Relaxed structures: R-3m Sr3V2O8(0001) on P63/mmc Al5C3N(0001)

1 cell of Sr3V2O8(0001) on 3 of Al5C3N(0001), with [1-210] along [1-100]; the film is strained by +3.1% and +3.1% in the plane and −1.7% along its normal. The learned potential PET-MAD placed the film on the substrate, for up to three pairs of terminations. DFT then relaxed up to 6 Å on each side of the interface, with the rest of the substrate held and the rest of the film rigid, and the same atoms of each slab alone.

The interface (30 Al, 18 C, 6 N, 24 O, 9 Sr and 6 V atoms), relaxed in r2SCAN+rVV10:
93
Lattice="0 5.7543 0 -4.9834 -2.8772 0 0 0 53.76" pbc="T T F"
Al -3.323 -0.001 7.21
Al -1.662 2.876 7.21
Al -0.001 5.753 7.21
C -3.323 1.917 7.453
C -0.001 1.917 7.453
C -1.662 4.794 7.453
Al -4.98 -0.961 9.395
Al -3.319 1.916 9.395
Al -1.658 4.793 9.395
C -3.321 -0.002 10.401
C -4.983 2.875 10.401
C -1.66 2.875 10.401
Al -1.661 0.958 11.386
Al -3.322 3.835 11.386
Al 0 3.835 11.386
C -3.322 -1.918 13.3
C -1.661 0.959 13.3
C 0 3.836 13.3
Al -3.322 0 13.592
Al 0 0 13.592
Al -1.661 2.877 13.592
Al -3.322 -1.918 15.582
N -3.322 0 15.582
N 0 0 15.582
Al -1.661 0.959 15.582
N -1.661 2.877 15.582
Al 0 3.836 15.582
Al -3.322 0 17.572
Al 0 0 17.572
Al -1.661 2.877 17.572
C -3.322 -1.918 17.864
C -1.661 0.959 17.864
C 0 3.836 17.864
Al -3.322 -1.918 19.78
Al -1.661 0.959 19.78
Al 0 3.836 19.78
C -3.322 0 20.771
C 0 0 20.771
C -1.661 2.877 20.771
Al -3.327 1.922 21.711
Al -4.978 -0.956 21.792
Al -1.659 4.788 21.8
C -3.336 1.93 23.58
C -4.974 -0.951 23.73
C -1.66 4.785 23.745
Al -3.301 0.089 24.029
Al -4.934 2.845 24.038
Al -1.732 2.829 24.032
Al -4.953 -0.914 25.762
Al -1.684 4.758 25.835
N -3.307 0.03 26.074
N -0.035 0.036 26.114
N -1.667 2.836 26.092
Al -3.37 1.946 26.468
O -3.393 1.926 28.372
Sr -1.024 0.904 28.49
O -1.03 4.137 29.087
O -4.001 -0.665 29.325
V -4.394 0.975 29.486
O -1.284 1.35 30.788
Sr -2.721 3.696 30.962
O -4.184 1.532 31.08
V -1.134 1.131 32.443
O -4.471 -1.947 32.909
O -2.091 -0.222 32.914
O -1.727 2.622 33.07
Sr -4.441 1.141 33.555
Sr -2.778 4.018 34.881
O -2.749 1.307 35.516
O -0.16 2.469 35.511
O -0.449 5.398 35.511
V -1.118 1.14 36.062
O -2.779 4.021 37.282
Sr -4.444 1.14 37.516
O -1.113 1.139 37.749
V -2.779 4.018 38.969
O -3.449 -0.24 39.52
O -3.74 2.688 39.517
O -1.149 3.847 39.519
Sr -1.118 1.141 40.151
Sr -4.439 1.14 41.477
O -1.839 -0.441 41.979
O -4.425 -1.626 42.145
O -2.096 2.516 42.115
V -2.775 4.017 42.603
O -4.09 1.144 43.877
Sr -1.388 0.953 44.171
O -2.614 4.213 44.272
V -4.47 1.045 45.532
O -0.681 2.743 45.893
O -4.971 2.604 46.045
O -2.999 0.651 46.312
Sr -2.853 3.879 46.516

The strained slab of R-3m Sr3V2O8(0001) alone (24 O, 9 Sr and 6 V atoms), relaxed in r2SCAN+rVV10:
39
Lattice="0 5.7543 0 -4.9834 -2.8772 0 0 0 32" pbc="T T F"
Sr -1.265 1.147 7.004
O -4.15 -0.341 7.191
O -3.429 2.341 7.44
O -1.165 4.471 7.618
V -4.53 1.136 7.972
O -0.86 1.128 9.241
Sr -3.074 -1.594 9.354
O -4.248 0.878 9.63
V -1.112 1.157 10.912
O -2.083 -0.178 11.391
O -1.824 2.649 11.374
O -4.502 -1.901 11.531
Sr -4.437 1.162 12.038
Sr -2.774 4.039 13.364
O -2.745 1.329 13.998
O -0.156 2.49 13.993
O -0.446 5.42 13.994
V -1.114 1.161 14.545
O -2.775 4.042 15.765
Sr -4.441 1.162 15.999
O -1.11 1.161 16.232
V -2.776 4.039 17.452
O -3.445 -0.219 18.003
O -3.736 2.71 18
O -1.145 3.868 18.002
Sr -1.115 1.162 18.634
Sr -4.436 1.162 19.96
O -1.835 -0.419 20.462
O -4.421 -1.605 20.627
O -2.092 2.538 20.598
V -2.772 4.038 21.086
O -4.087 1.165 22.36
Sr -1.385 0.974 22.654
O -2.61 4.234 22.755
V -4.466 1.066 24.015
O -0.677 2.764 24.376
O -4.967 2.626 24.528
O -2.995 0.673 24.794
Sr -2.849 3.901 24.999

The interface (30 Al, 18 C, 6 N, 24 O, 9 Sr and 6 V atoms), relaxed in r2SCAN+rVV10:
93
Lattice="0 5.7543 0 -4.9834 -2.8772 0 0 0 53.76" pbc="T T F"
N -3.32 -0.003 7.292
N -4.981 2.874 7.292
N -1.659 2.874 7.292
Al -4.982 0.956 7.431
Al -1.66 0.956 7.431
Al -3.321 3.833 7.431
Al -3.321 -0.004 9.322
Al -4.982 2.873 9.322
Al -1.66 2.873 9.322
C -4.981 0.955 9.642
C -1.659 0.955 9.642
C -3.32 3.832 9.642
Al -3.322 -1.918 11.554
Al -1.661 0.959 11.554
Al 0 3.836 11.554
C -3.322 0 12.544
C 0 0 12.544
C -1.661 2.877 12.544
Al -1.661 -0.959 13.535
Al -3.322 1.918 13.535
Al 0 1.918 13.535
C -1.661 -0.959 15.451
C -3.322 1.918 15.451
C 0 1.918 15.451
Al -3.322 0 15.743
Al 0 0 15.743
Al -1.661 2.877 15.743
Al -1.661 -0.959 17.733
N -3.322 0 17.733
N 0 0 17.733
Al -3.322 1.918 17.733
Al 0 1.918 17.733
N -1.661 2.877 17.733
Al -3.322 0 19.723
Al 0 0 19.723
Al -1.661 2.877 19.723
C -1.661 -0.959 20.015
C -3.322 1.918 20.015
C 0 1.918 20.015
Al -3.33 1.929 21.934
Al -0.012 1.9 21.926
Al -1.648 4.794 21.934
C -3.319 0 22.899
C -1.668 2.875 22.922
C -0.004 5.749 22.954
Al -3.31 -1.851 23.926
Al -4.955 0.867 23.921
Al -1.713 0.971 23.932
C -4.967 0.903 25.849
Al -4.973 2.811 25.833
C -3.359 -1.881 25.859
C -1.624 0.981 25.867
Al -1.707 2.921 26.053
Al -3.256 0.036 26.373
O -3.179 0.066 28.325
Sr -0.207 1.4 28.432
O -2.4 2.679 28.929
O -0.092 4.787 29.276
V -3.454 1.428 29.402
O -4.651 -1.433 30.718
Sr -1.952 4.36 30.873
O -3.026 1.01 30.997
V -4.943 -1.474 32.369
O -0.951 0.069 32.821
O -0.66 2.904 32.841
O -3.358 -1.701 33.003
Sr -3.281 1.387 33.475
Sr -1.618 4.264 34.801
O -3.983 -0.162 35.431
O -1.589 1.554 35.435
O -4.273 2.767 35.431
V -4.941 -1.491 35.982
O -1.619 4.267 37.202
Sr -3.284 1.387 37.436
O -4.937 -1.492 37.669
V -1.619 4.264 38.889
O -2.289 0.006 39.44
O -4.972 1.216 39.439
O -2.58 2.935 39.437
Sr -4.942 -1.49 40.071
Sr -3.279 1.387 41.397
O -0.679 -0.194 41.899
O -0.936 2.762 42.035
O -3.265 -1.38 42.064
V -1.615 4.263 42.523
O -2.93 1.39 43.797
Sr -0.228 1.199 44.091
O -1.454 4.459 44.192
V -3.31 1.291 45.452
O -4.504 0.112 45.813
O -3.811 2.851 45.965
O -1.839 0.898 46.231
Sr -1.692 4.126 46.436
